Relaxed structures: I41/amd MoB(001) on I41md NbAs(001)

5 cells of MoB(001) on 4 of NbAs(001), with [2-10] along [010]; the film is strained by −0.8% and −0.8% in the plane and +0.8% along its normal. The learned potential PET-MAD placed the film on the substrate, for up to three pairs of terminations. DFT then relaxed up to 6 Å on each side of the interface, with the rest of the substrate held and the rest of the film rigid, and the same atoms of each slab alone.

The interface (16 As, 30 B, 30 Mo and 16 Nb atoms), relaxed in r2SCAN+rVV10:
92
Lattice="6.9071 0 0 0 6.9071 0 0 0 36" pbc="T T F"
As 1.724 1.72 6.547
As 5.178 1.72 6.547
As 1.724 5.173 6.547
As 5.178 5.173 6.547
Nb 0 3.447 7.471
Nb 3.454 3.447 7.471
Nb 0 6.901 7.471
Nb 3.454 6.901 7.471
As 0.001 1.72 9.47
As 3.454 1.72 9.47
As 0.001 5.173 9.47
As 3.454 5.173 9.47
Nb 1.728 3.448 10.443
Nb 5.182 3.448 10.443
Nb 1.728 6.902 10.443
Nb 5.182 6.902 10.443
As 0.01 0.001 12.4
As 0.014 3.444 12.404
As 3.442 3.454 12.404
As 3.446 6.897 12.4
Nb 1.737 1.731 13.394
Nb 5.178 1.735 13.355
Nb 1.719 5.168 13.394
Nb 5.185 5.164 13.355
As 1.726 6.901 15.35
As 5.183 6.904 15.257
As 5.18 3.448 15.35
As 1.729 3.451 15.431
Nb 3.464 1.667 16.325
Nb 6.856 1.712 16.321
Nb 3.51 5.191 16.321
Nb 6.893 5.229 16.327
B 5.172 0 17.823
B 2.356 1.353 18.326
B 6.526 2.804 18.318
B 3.817 4.108 18.324
B 1.076 5.556 18.334
Mo 1.719 3.456 18.479
Mo 0.302 0.641 18.791
Mo 4.531 2.035 18.763
Mo 5.813 4.875 18.767
Mo 3.132 6.268 18.789
Mo 5.17 0.002 20.593
Mo 2.41 1.407 20.608
Mo 6.581 2.761 20.601
Mo 3.76 4.149 20.602
Mo 1.024 5.503 20.611
B 0.348 0.68 21.293
B 4.492 2.081 21.287
B 1.717 3.455 21.311
B 5.849 4.829 21.288
B 3.087 6.23 21.292
B 1.717 0.002 22.326
B 5.863 1.384 22.323
B 3.097 2.768 22.347
B 0.337 4.142 22.348
B 4.478 5.526 22.324
Mo 3.796 0.694 23.049
Mo 5.17 3.455 23.044
Mo 6.545 6.217 23.049
Mo 1.019 2.072 23.062
Mo 2.415 4.838 23.062
Mo 1.717 0.002 24.838
Mo 5.861 1.383 24.838
Mo 3.098 2.765 24.838
Mo 0.336 4.146 24.838
Mo 4.48 5.527 24.838
B 3.788 0.692 25.546
B 1.025 2.073 25.546
B 5.169 3.455 25.546
B 2.406 4.836 25.546
B 6.551 6.218 25.546
B 0.334 0.692 26.614
B 4.478 2.074 26.614
B 1.715 3.455 26.614
B 5.86 4.836 26.614
B 3.097 6.218 26.614
Mo 5.169 0.002 27.259
Mo 2.406 1.383 27.259
Mo 6.55 2.765 27.259
Mo 3.787 4.146 27.259
Mo 1.025 5.528 27.259
Mo 0.339 0.696 29.171
Mo 4.484 2.077 29.171
Mo 1.721 3.458 29.171
Mo 5.865 4.84 29.171
Mo 3.102 6.221 29.171
B 5.175 0.004 29.503
B 2.412 1.386 29.503
B 6.557 2.767 29.503
B 3.794 4.149 29.503
B 1.031 5.53 29.503

The strained slab of I41/amd MoB(001) alone (30 B and 30 Mo atoms), relaxed in r2SCAN+rVV10:
60
Lattice="6.9071 0 0 0 6.9071 0 0 0 25.6" pbc="T T F"
B 5.169 0.004 7.202
B 2.406 1.385 7.202
B 6.55 2.767 7.202
B 3.788 4.148 7.202
B 1.025 5.529 7.202
Mo 0.334 0.695 7.624
Mo 4.478 2.076 7.624
Mo 1.715 3.458 7.624
Mo 5.86 4.839 7.624
Mo 3.097 6.22 7.624
Mo 5.169 0.004 9.478
Mo 2.406 1.385 9.478
Mo 6.55 2.767 9.478
Mo 3.788 4.148 9.478
Mo 1.025 5.53 9.478
B 0.334 0.695 10.149
B 4.478 2.076 10.149
B 1.715 3.458 10.149
B 5.86 4.839 10.149
B 3.097 6.22 10.149
B 1.715 0.004 11.206
B 5.86 1.385 11.206
B 3.097 2.767 11.206
B 0.334 4.148 11.206
B 4.478 5.53 11.206
Mo 3.788 0.695 11.912
Mo 1.025 2.076 11.912
Mo 5.169 3.457 11.912
Mo 2.406 4.839 11.912
Mo 6.55 6.22 11.912
Mo 1.716 0.004 13.697
Mo 5.86 1.385 13.697
Mo 3.097 2.767 13.697
Mo 0.334 4.148 13.697
Mo 4.478 5.53 13.697
B 3.786 0.694 14.405
B 1.023 2.075 14.405
B 5.168 3.457 14.405
B 2.405 4.838 14.405
B 6.549 6.22 14.405
B 0.332 0.694 15.472
B 4.477 2.076 15.472
B 1.714 3.457 15.472
B 5.858 4.839 15.472
B 3.095 6.22 15.472
Mo 5.167 0.004 16.117
Mo 2.405 1.386 16.117
Mo 6.549 2.767 16.117
Mo 3.786 4.149 16.117
Mo 1.023 5.53 16.117
Mo 0.338 0.698 18.029
Mo 4.482 2.079 18.029
Mo 1.719 3.461 18.029
Mo 5.864 4.842 18.029
Mo 3.101 6.223 18.029
B 5.174 0.007 18.361
B 2.411 1.388 18.361
B 6.555 2.769 18.361
B 3.792 4.151 18.361
B 1.029 5.532 18.361
